Relaxed surfaces of Bi5Nb2O12 (C2/m)

Miller indices refer to the conventional cell with roughly a = 12.9 Å, b = 6.1 Å, c = 7.7 Å, beta = 107.4°. A slab's termination, or an adsorbate's site, needn't be the most stable one. Unless it was free, the lattice is the bulk crystal's, which may come from another functional.

A (110) slab (20 Bi, 8 Nb and 48 O atoms), relaxed in r2SCAN with the first 30 atoms held:
76
Lattice="8.8593 0 0 0.9514 11.8252 0 0 0 25.1459" pbc="T T F"
O 8.354 5.262 10.599
O 4.401 11.175 10.599
O 6.021 2.338 10.668
O 2.067 8.251 10.668
Bi 1.609 0.809 11.166
Bi 4.294 3.886 11.216
Bi 6.514 6.721 11.166
Bi 9.199 9.799 11.216
Nb 0.867 4.272 11.594
Nb 5.773 10.184 11.594
O 8.604 0.229 12.319
O 2.337 3.2 12.334
O 4.65 6.141 12.319
O 7.242 9.113 12.334
O 1.251 5.848 12.812
O 6.156 11.761 12.812
Bi 6.793 1.714 12.855
O 8.382 3.492 12.899
Bi 2.839 7.627 12.855
O 4.428 9.405 12.899
O 2.391 0.228 13.377
O 4.983 3.199 13.392
O 7.296 6.141 13.377
O 1.029 9.112 13.392
Nb 8.765 5.069 14.117
Nb 4.811 10.982 14.117
Bi 3.119 2.619 14.545
Bi 5.339 5.454 14.494
Bi 8.024 8.532 14.545
Bi 1.385 11.367 14.494
Bi 0.036 0.051 7.638
O 1.62 1.738 7.619
O 3.494 4.152 7.592
Bi 4.942 5.963 7.638
O 6.525 7.651 7.619
O 8.399 10.064 7.592
O 0.623 4.413 8.04
O 5.529 10.325 8.04
O 7.383 1.336 8.303
O 3.429 7.248 8.304
Nb 2.156 3.265 8.472
Nb 7.062 9.178 8.472
Bi 7.74 3.659 9.055
Bi 3.786 9.571 9.055
Bi 5.422 0.822 9.182
Bi 1.468 6.734 9.182
O 5.624 5.387 9.542
O 1.67 11.299 9.542
O 3.262 2.387 9.841
O 8.167 8.3 9.841
O 0.512 2.771 10.177
O 2.257 4.985 10.178
O 5.418 8.684 10.177
O 7.163 10.897 10.178
O 1.152 4.003 15.13
O 6.057 9.915 15.13
O 7.491 1.124 15.243
O 3.537 7.037 15.242
O 4.319 0.813 15.599
O 7.175 4.352 15.565
O 9.225 6.726 15.599
O 3.221 10.264 15.565
O 3.883 4.229 15.82
O 8.788 10.141 15.82
O 1.462 1.126 16.432
O 6.367 7.038 16.432
Nb 7.847 5.813 16.642
Nb 3.893 11.725 16.642
Bi 2.493 5.628 16.701
Bi 7.398 11.54 16.701
Bi 8.516 2.328 16.809
Bi 4.562 8.241 16.809
O 7.723 0.82 17.964
O 3.769 6.733 17.964
O 8.611 5.091 18.054
O 4.657 11.003 18.054
